Relaxed structures from a DFT study of atomic H adsorbed on hydroxylated α-Al2O3(0001), with 15.3 bridging OH per nm²

They can include metastable forms and reference structures, such as a clean host or a free molecule. Learned potentials proposed many of the starting structures, and made any amorphous part.

A slab (Al49H22O84, net moment 1 μB), relaxed in r2SCAN+rVV10 with the first 35 atoms held:
155
Lattice="12.5758 0 0 -6.2879 10.891 0 0 0 24" pbc="T T F"
Al 0.001 0 5
Al 8.085 1.556 5
Al 3.594 3.112 5
Al -0.897 4.668 5
Al 7.187 6.224 5
Al 2.696 7.78 5
Al -1.796 9.335 5
O 11.002 0.59 5.137
O 1.299 1.069 5.137
O 3.871 1.453 5.137
O 6.511 2.146 5.137
O 9.383 2.625 5.137
O -0.621 3.009 5.137
O 2.019 3.702 5.137
O 4.892 4.181 5.137
O 7.464 4.565 5.137
O -2.472 5.258 5.137
O 0.401 5.737 5.137
O 2.972 6.121 5.137
O 5.612 6.814 5.137
O -4.091 7.293 5.137
O -1.519 7.677 5.137
O 1.121 8.369 5.137
O 3.994 8.848 5.137
O 6.565 9.233 5.137
O -3.37 9.925 5.137
O -0.498 10.404 5.137
O 2.074 10.789 5.137
Al 5.391 1.038 6.002
Al 0.899 2.594 6.002
Al 8.984 4.149 6.002
Al 4.492 5.705 6.002
Al 0.001 7.261 6.002
Al -4.49 8.817 6.002
Al 3.594 10.373 6.002
Al 2.695 0.521 6.279
Al 10.779 2.074 6.279
Al 6.289 3.632 6.283
Al 1.798 5.186 6.279
Al -2.695 6.74 6.281
Al 5.391 8.297 6.282
Al 0.901 9.855 6.28
O 4.276 0.066 7.28
O 6.786 0.557 7.281
O 9.598 0.931 7.277
O -0.217 1.621 7.274
O 2.299 2.116 7.276
O 5.104 2.489 7.28
O 7.868 3.176 7.28
O 10.38 3.67 7.274
O 0.612 4.046 7.278
O 3.376 4.736 7.281
O 5.89 5.226 7.279
O 8.7 5.601 7.279
O -1.113 6.288 7.279
O 1.399 6.782 7.28
O 4.207 7.155 7.279
O 6.974 7.844 7.282
O -3.089 8.341 7.283
O -0.282 8.714 7.281
O 2.478 9.4 7.28
O 4.993 9.892 7.274
O -4.768 10.267 7.283
Al -0.904 4.665 8.148
Al 2.699 7.78 8.149
Al -1.792 9.339 8.139
Al 6.285 10.887 8.147
Al 8.088 1.555 8.156
Al 3.593 3.115 8.155
Al 7.188 6.222 8.155
Al 5.394 1.045 8.609
Al 0.891 2.602 8.601
Al 8.975 4.145 8.613
Al 4.49 5.706 8.617
Al 0.007 7.254 8.606
Al -4.486 8.815 8.62
Al 3.592 10.373 8.611
O 1.101 0.964 9.438
O 8.36 0.127 9.458
O 11.19 0.466 9.463
O 3.87 1.663 9.467
O 6.695 2.039 9.466
O 9.2 2.515 9.464
O -0.629 3.224 9.455
O 2.205 3.589 9.457
O 4.701 4.072 9.469
O 7.462 4.791 9.465
O -2.291 5.135 9.465
O 0.209 5.627 9.469
O 2.964 6.348 9.471
O 5.799 6.703 9.467
O 8.308 7.187 9.472
O -1.518 7.874 9.457
O 1.304 8.261 9.469
O 3.817 8.74 9.459
O 6.573 9.454 9.464
O -3.159 9.821 9.491
O -0.691 10.301 9.483
Al 2.655 0.544 10.328
Al 10.781 2.05 10.391
Al 6.29 3.635 10.405
Al 1.791 5.184 10.38
Al -2.695 6.717 10.403
Al 5.4 8.295 10.399
Al 0.92 9.877 10.395
Al 12.57 0.006 10.728
Al 8.068 1.591 10.733
Al 3.572 3.141 10.739
Al -0.932 4.642 10.717
Al 7.166 6.243 10.731
Al 2.691 7.814 10.714
Al -1.756 9.268 10.691
O 6.901 0.48 11.582
O 9.602 1.082 11.561
O -0.416 1.53 11.609
O 2.454 1.981 11.563
H 0.336 2.143 11.64
O 5.114 2.666 11.565
O 7.665 3.109 11.624
O 10.521 3.525 11.601
O 0.626 4.219 11.551
O 3.146 4.676 11.617
O 6.028 5.121 11.6
O 8.708 5.773 11.576
O -1.337 6.152 11.637
O 1.495 6.727 11.619
O 4.21 7.323 11.572
O 6.767 7.763 11.625
O -2.905 8.23 11.612
O -0.237 8.991 11.616
O 2.292 9.34 11.6
O 5.158 9.776 11.61
H 3.04 9.959 11.646
O -4.715 10.454 11.551
O 4.226 0.009 11.665
H 5.051 0.576 11.651
H 8.414 3.726 11.66
H 3.905 5.284 11.658
H -0.505 6.637 11.669
H 7.512 8.385 11.672
H 0.198 8.193 11.931
H 7.141 0.141 12.45
H 9.776 1.284 12.48
H 2.608 1.774 12.503
H 5.253 2.821 12.502
H -1.709 3.265 12.458
H 0.824 4.339 12.48
H 6.349 4.854 12.464
H 8.868 6.006 12.491
H 1.857 6.434 12.461
H 4.379 7.562 12.483
H -2.594 8.012 12.495
H 5.509 9.525 12.469
H -4.586 10.684 12.488
H -2.383 10.879 12.634

A slab (Al49H22O84, net moment 1 μB), relaxed in r2SCAN+rVV10 with the first 35 atoms held:
155
Lattice="12.5758 0 0 -6.2879 10.891 0 0 0 24" pbc="T T F"
Al 0.001 0 5
Al 8.085 1.556 5
Al 3.594 3.112 5
Al -0.897 4.668 5
Al 7.187 6.224 5
Al 2.696 7.78 5
Al -1.796 9.335 5
O 11.002 0.59 5.137
O 1.299 1.069 5.137
O 3.871 1.453 5.137
O 6.511 2.146 5.137
O 9.383 2.625 5.137
O -0.621 3.009 5.137
O 2.019 3.702 5.137
O 4.892 4.181 5.137
O 7.464 4.565 5.137
O -2.472 5.258 5.137
O 0.401 5.737 5.137
O 2.972 6.121 5.137
O 5.612 6.814 5.137
O -4.091 7.293 5.137
O -1.519 7.677 5.137
O 1.121 8.369 5.137
O 3.994 8.848 5.137
O 6.565 9.233 5.137
O -3.37 9.925 5.137
O -0.498 10.404 5.137
O 2.074 10.789 5.137
Al 5.391 1.038 6.002
Al 0.899 2.594 6.002
Al 8.984 4.149 6.002
Al 4.492 5.705 6.002
Al 0.001 7.261 6.002
Al -4.49 8.817 6.002
Al 3.594 10.373 6.002
Al 2.693 0.522 6.278
Al 10.78 2.075 6.28
Al 6.289 3.631 6.282
Al 1.798 5.188 6.281
Al -2.695 6.739 6.281
Al 5.39 8.298 6.283
Al 0.903 9.854 6.28
O 4.276 0.065 7.28
O 6.788 0.555 7.28
O 9.599 0.929 7.278
O -0.219 1.624 7.274
O 2.3 2.116 7.276
O 5.106 2.486 7.279
O 7.87 3.174 7.28
O 10.38 3.672 7.276
O 0.612 4.048 7.277
O 3.379 4.734 7.279
O 5.891 5.225 7.278
O 8.698 5.603 7.279
O -1.116 6.292 7.281
O 1.399 6.783 7.278
O 4.21 7.155 7.279
O 6.973 7.845 7.283
O -3.093 8.343 7.285
O -0.283 8.713 7.28
O 2.481 9.398 7.281
O 4.995 9.891 7.278
O -4.772 10.268 7.287
Al -1.791 9.338 8.129
Al 12.568 0.004 8.155
Al 8.092 1.55 8.155
Al 3.594 3.116 8.154
Al -0.903 4.668 8.155
Al 7.186 6.221 8.153
Al 2.7 7.776 8.156
Al 5.399 1.041 8.603
Al 0.887 2.615 8.604
Al 8.981 4.14 8.613
Al 4.489 5.702 8.617
Al 0.006 7.254 8.612
Al -4.494 8.818 8.614
Al 3.596 10.367 8.62
O 1.092 0.975 9.434
O 8.36 0.114 9.465
O 11.193 0.464 9.47
O 3.878 1.664 9.464
O 6.701 2.027 9.462
O 9.204 2.509 9.463
O -0.627 3.237 9.46
O 2.21 3.592 9.459
O 4.71 4.065 9.465
O 7.462 4.781 9.463
O -2.294 5.143 9.463
O 0.211 5.63 9.466
O 2.97 6.342 9.463
O 5.799 6.696 9.469
O 8.297 7.192 9.478
O -1.537 7.892 9.457
O 1.306 8.257 9.463
O 3.816 8.738 9.47
O 6.577 9.446 9.479
O -3.17 9.839 9.495
O -0.687 10.298 9.479
Al 2.643 0.58 10.311
Al 10.792 2.062 10.396
Al 6.297 3.609 10.399
Al 1.797 5.184 10.4
Al -2.709 6.723 10.389
Al 5.398 8.29 10.408
Al 0.921 9.843 10.406
Al 0.01 0.004 10.745
Al 8.078 1.566 10.727
Al 3.589 3.147 10.74
Al -0.924 4.69 10.73
Al 7.146 6.199 10.724
Al 2.68 7.795 10.73
Al -1.775 9.301 10.67
O 2.449 2.006 11.541
O 6.91 0.449 11.588
H 5.061 0.613 11.641
O 9.613 1.084 11.565
O -0.411 1.538 11.605
H 0.328 2.167 11.645
O 5.125 2.633 11.56
O 7.672 3.084 11.62
O -2.052 3.554 11.601
O 0.615 4.218 11.571
O 3.167 4.658 11.627
O 6.023 5.077 11.598
O 8.705 5.79 11.567
O -1.347 6.228 11.609
O 1.537 6.673 11.595
O 4.218 7.321 11.571
O -2.988 8.316 11.625
O -0.273 8.868 11.56
O 2.277 9.319 11.62
O 5.188 9.766 11.626
O -4.681 10.566 11.593
O 4.244 0.032 11.678
H 8.431 3.689 11.657
H 3.91 5.283 11.67
H -0.591 6.836 11.662
O 6.737 7.693 11.661
H 3.017 9.946 11.667
H 7.574 8.159 11.758
H -4.316 9.69 11.765
H 7.159 0.219 12.49
H 9.777 1.287 12.486
H 2.524 1.741 12.462
H 5.279 2.808 12.492
H -1.714 3.296 12.462
H 0.789 4.433 12.488
H 6.344 4.825 12.468
H 8.896 5.946 12.493
H 1.85 6.432 12.47
H 4.383 7.541 12.488
H -2.663 8.085 12.508
H -0.148 9.04 12.5
H 5.524 9.531 12.494
H -2.257 10.815 12.656

A slab (Al49H22O84, net moment 1 μB), relaxed in r2SCAN+rVV10 with the first 35 atoms held:
155
Lattice="12.5758 0 0 -6.2879 10.891 0 0 0 24" pbc="T T F"
Al 0.001 0 5
Al 8.085 1.556 5
Al 3.594 3.112 5
Al -0.897 4.668 5
Al 7.187 6.224 5
Al 2.696 7.78 5
Al -1.796 9.335 5
O 11.002 0.59 5.137
O 1.299 1.069 5.137
O 3.871 1.453 5.137
O 6.511 2.146 5.137
O 9.383 2.625 5.137
O -0.621 3.009 5.137
O 2.019 3.702 5.137
O 4.892 4.181 5.137
O 7.464 4.565 5.137
O -2.472 5.258 5.137
O 0.401 5.737 5.137
O 2.972 6.121 5.137
O 5.612 6.814 5.137
O -4.091 7.293 5.137
O -1.519 7.677 5.137
O 1.121 8.369 5.137
O 3.994 8.848 5.137
O 6.565 9.233 5.137
O -3.37 9.925 5.137
O -0.498 10.404 5.137
O 2.074 10.789 5.137
Al 5.391 1.038 6.002
Al 0.899 2.594 6.002
Al 8.984 4.149 6.002
Al 4.492 5.705 6.002
Al 0.001 7.261 6.002
Al -4.49 8.817 6.002
Al 3.594 10.373 6.002
Al 2.696 0.519 6.281
Al 10.78 2.075 6.281
Al 6.289 3.631 6.281
Al 1.797 5.187 6.281
Al -2.694 6.743 6.281
Al 5.39 8.299 6.281
Al 0.899 9.854 6.281
O 4.275 0.066 7.281
O 6.789 0.559 7.278
O 9.597 0.933 7.279
O -0.216 1.621 7.28
O 2.297 2.115 7.278
O 5.106 2.489 7.279
O 7.868 3.177 7.281
O 10.382 3.671 7.278
O 0.615 4.045 7.279
O 3.377 4.733 7.281
O 5.891 5.227 7.278
O 8.7 5.601 7.279
O -1.114 6.289 7.281
O 1.399 6.782 7.278
O 4.208 7.156 7.28
O 6.97 7.845 7.28
O -3.092 8.338 7.278
O -0.283 8.712 7.279
O 2.478 9.401 7.28
O 4.992 9.894 7.278
O -4.775 10.268 7.279
Al 7.188 6.223 8.147
Al 0.001 -0.001 8.151
Al 8.085 1.555 8.151
Al 3.595 3.11 8.152
Al -0.896 4.666 8.152
Al 2.695 7.778 8.151
Al -1.795 9.334 8.151
Al 5.387 1.038 8.612
Al 0.896 2.594 8.612
Al 8.982 4.149 8.611
Al 4.489 5.706 8.612
Al -0.002 7.262 8.612
Al -4.493 8.818 8.611
Al 3.59 10.375 8.61
O 8.36 0.121 9.463
O 11.186 0.479 9.466
O 1.112 0.963 9.467
O 3.869 1.677 9.464
O 6.694 2.034 9.468
O 9.196 2.52 9.466
O -0.623 3.232 9.464
O 2.203 3.59 9.468
O 4.706 4.077 9.467
O 7.461 4.787 9.462
O -2.288 5.146 9.468
O 0.214 5.632 9.467
O 2.971 6.344 9.464
O 5.799 6.703 9.469
O 8.299 7.187 9.467
O -1.521 7.9 9.464
O 1.305 8.256 9.468
O 3.804 8.744 9.462
O 6.562 9.454 9.463
O -3.187 9.813 9.468
O -0.684 10.299 9.466
Al 2.696 0.517 10.389
Al 10.781 2.073 10.387
Al 6.288 3.627 10.389
Al 1.798 5.185 10.388
Al -2.69 6.741 10.388
Al 5.383 8.302 10.378
Al 0.9 9.852 10.387
Al 12.554 0.02 10.725
Al 8.062 1.576 10.723
Al 3.57 3.131 10.724
Al -0.92 4.688 10.723
Al 7.17 6.233 10.713
Al 2.674 7.799 10.725
Al -1.817 9.356 10.723
O 6.937 0.443 11.609
O 9.604 1.1 11.567
O -0.424 1.541 11.629
O 2.445 1.998 11.609
O 5.112 2.657 11.569
O 7.661 3.098 11.628
O -2.045 3.555 11.609
O 0.622 4.211 11.568
O 3.17 4.653 11.628
O 6.042 5.116 11.61
H 3.923 5.268 11.649
O 8.707 5.767 11.568
O -1.32 6.209 11.628
O 1.55 6.666 11.612
O 4.221 7.325 11.563
O 6.782 7.773 11.614
O -2.944 8.224 11.609
H 7.53 8.397 11.647
O -0.277 8.878 11.568
O 2.272 9.321 11.626
O 5.134 9.779 11.597
H 3.027 9.934 11.647
O -4.769 10.43 11.567
O -2.219 10.876 11.628
H 4.822 0.6 11.651
H 0.33 2.155 11.651
H 8.415 3.711 11.651
H -0.567 6.824 11.651
H 7.331 0.159 12.438
H 2.833 1.714 12.44
H -1.654 3.271 12.439
H 6.429 4.836 12.442
H 1.943 6.383 12.441
H -2.555 7.943 12.441
H 9.772 1.353 12.474
H 5.279 2.912 12.476
H 0.79 4.467 12.474
H 8.871 6.021 12.475
H 4.404 7.558 12.475
H -0.107 9.132 12.474
H 5.47 9.508 12.457
H -4.604 10.671 12.477
H 6.234 7.914 13.514
